Relaxed structures: Pnma Co2Si(001) on F-43m GaSb(110)

3 cells of Co2Si(001) on 2 of GaSb(110), with [1-10] along [001]; the film is strained by +4.0% and −3.6% in the plane and +0.6% along its normal. The learned potential PET-MAD placed the film on the substrate, for up to three pairs of terminations. DFT then relaxed up to 6 Å on each side of the interface, with the rest of the substrate held and the rest of the film rigid, and the same atoms of each slab alone.

The interface (48 Co, 22 Ga, 22 Sb and 24 Si atoms), relaxed in r2SCAN+rVV10:
116
Lattice="0 6.1097 0 -8.6404 0 0 0 0 50.4" pbc="T T F"
Sb -6.486 1.736 7.074
Sb -2.166 1.736 7.074
Ga -4.328 0.458 7.854
Ga -0.007 0.458 7.854
Ga -6.476 3.026 9.412
Ga -2.155 3.026 9.412
Sb -8.637 4.568 9.539
Sb -4.317 4.568 9.539
Sb -6.477 1.552 11.646
Sb -2.157 1.552 11.646
Ga -8.637 0.015 11.682
Ga -4.317 0.015 11.682
Ga -6.48 3.055 13.828
Ga -2.16 3.055 13.828
Sb -4.32 4.582 13.828
Sb 0 4.582 13.828
Ga -4.32 0 15.988
Ga 0 0 15.988
Sb -6.48 1.527 15.988
Sb -2.16 1.527 15.988
Ga -6.48 3.055 18.148
Ga -2.16 3.055 18.148
Sb -4.32 4.582 18.148
Sb 0 4.582 18.148
Ga -4.32 0 20.308
Ga 0 0 20.308
Sb -6.48 1.527 20.308
Sb -2.16 1.527 20.308
Ga -6.48 3.055 22.468
Ga -2.16 3.055 22.468
Sb -4.32 4.582 22.468
Sb 0 4.582 22.468
Ga -8.604 0 24.648
Ga -4.348 0.007 24.609
Sb -6.472 1.548 24.637
Sb -2.154 1.474 24.577
Ga -2.167 3.108 26.602
Ga -6.467 3.065 26.804
Sb -4.311 4.61 26.769
Sb -0.005 4.563 26.819
Sb -6.867 1.455 28.972
Sb -2.335 1.961 28.959
Ga -3.98 5.746 29.14
Ga -8.387 5.365 29.333
Co -0.378 1.402 30.364
Co -6.067 5.604 30.406
Co -3.245 3.724 30.501
Si -7.298 3.756 30.821
Si -1.746 5.726 30.805
Si -4.488 1.853 30.867
Co -0.887 3.704 31.403
Co -6.688 1.716 31.478
Co -3.872 5.826 31.562
Co -2.375 1.695 31.932
Co -8.162 5.739 31.931
Co -5.269 3.758 31.958
Si -0.216 1.69 32.673
Si -6.011 5.779 32.713
Si -3.109 3.724 32.763
Co -7.545 3.581 33.048
Co -1.775 5.619 33.042
Co -4.653 1.564 33.076
Co -7.056 1.221 33.928
Co -1.278 3.241 33.912
Co -4.177 5.305 33.949
Si -2.824 1.07 34.235
Si -5.73 3.107 34.25
Si -8.6 5.133 34.239
Co -0.679 1.052 34.995
Co -3.566 3.092 35.009
Co -6.448 5.132 35.001
Co -5.006 1.054 35.478
Co -7.887 3.089 35.472
Co -2.121 5.125 35.466
Si -7.163 1.056 36.22
Si -1.403 3.092 36.22
Si -4.283 5.129 36.22
Co -2.737 1.209 36.531
Co -5.617 3.246 36.531
Co -8.497 5.282 36.531
Co -0.326 1.558 37.435
Co -3.206 3.595 37.435
Co -6.086 5.631 37.435
Si -4.539 1.713 37.748
Si -7.419 3.749 37.748
Si -1.659 5.786 37.748
Co -6.688 1.728 38.489
Co -0.927 3.764 38.489
Co -3.807 5.801 38.489
Co -2.365 1.732 38.938
Co -5.245 3.769 38.938
Co -8.126 5.805 38.938
Si -0.232 1.695 39.726
Si -3.112 3.732 39.726
Si -5.992 5.768 39.726
Co -4.658 1.548 40.032
Co -7.538 3.584 40.032
Co -1.778 5.621 40.032
Co -7.055 1.212 40.887
Co -1.295 3.248 40.887
Co -4.175 5.285 40.887
Si -2.8 1.12 41.16
Si -5.68 3.157 41.16
Si -8.56 5.193 41.16
Co -0.672 1.077 42.053
Co -3.552 3.114 42.053
Co -6.432 5.15 42.053
Co -5.007 1.054 42.414
Co -7.887 3.091 42.414
Co -2.127 5.128 42.414
Si -7.202 1.007 43.182
Si -1.442 3.043 43.182
Si -4.322 5.08 43.182
Co -2.809 1.107 43.361
Co -5.689 3.144 43.361
Co -8.569 5.181 43.361

The strained slab of Pnma Co2Si(001) alone (48 Co and 24 Si atoms), relaxed in r2SCAN+rVV10:
72
Lattice="0 6.1097 0 -8.6404 0 0 0 0 25.92" pbc="T T F"
Co -0.3 1.592 6.533
Co -3.179 3.63 6.533
Co -6.06 5.666 6.533
Si -4.554 1.686 6.715
Si -7.435 3.722 6.715
Si -1.675 5.759 6.714
Co -6.721 1.676 7.528
Co -0.961 3.712 7.527
Co -3.841 5.749 7.527
Co -2.427 1.639 7.82
Co -5.308 3.676 7.82
Co -8.188 5.713 7.82
Si -0.273 1.631 8.742
Si -3.154 3.666 8.742
Si -6.034 5.703 8.742
Co -4.662 1.535 9.025
Co -7.542 3.572 9.025
Co -1.782 5.608 9.025
Co -7.046 1.215 9.916
Co -1.286 3.252 9.916
Co -4.167 5.288 9.916
Si -2.832 1.067 10.195
Si -5.712 3.104 10.195
Si -8.592 5.14 10.195
Co -0.69 1.04 10.986
Co -3.57 3.076 10.986
Co -6.451 5.113 10.986
Co -5.007 1.046 11.447
Co -7.887 3.082 11.447
Co -2.127 5.119 11.447
Si -7.168 1.042 12.198
Si -1.408 3.079 12.198
Si -4.288 5.115 12.198
Co -2.743 1.196 12.508
Co -5.623 3.233 12.508
Co -8.503 5.269 12.508
Co -0.332 1.545 13.413
Co -3.212 3.581 13.413
Co -6.092 5.618 13.413
Si -4.544 1.699 13.725
Si -7.424 3.736 13.725
Si -1.664 5.773 13.725
Co -6.693 1.714 14.467
Co -0.933 3.751 14.467
Co -3.813 5.787 14.467
Co -2.371 1.719 14.916
Co -5.251 3.755 14.916
Co -8.131 5.792 14.916
Si -0.238 1.682 15.704
Si -3.118 3.719 15.704
Si -5.998 5.755 15.704
Co -4.664 1.534 16.01
Co -7.544 3.571 16.01
Co -1.784 5.607 16.01
Co -7.061 1.198 16.865
Co -1.3 3.235 16.865
Co -4.181 5.271 16.865
Si -2.805 1.107 17.138
Si -5.685 3.143 17.138
Si -8.566 5.18 17.138
Co -0.677 1.064 18.031
Co -3.557 3.1 18.031
Co -6.437 5.137 18.031
Co -5.013 1.041 18.392
Co -7.893 3.078 18.392
Co -2.133 5.114 18.392
Si -7.207 0.993 19.16
Si -1.447 3.03 19.16
Si -4.327 5.066 19.16
Co -2.814 1.094 19.339
Co -5.694 3.131 19.339
Co -8.575 5.167 19.339
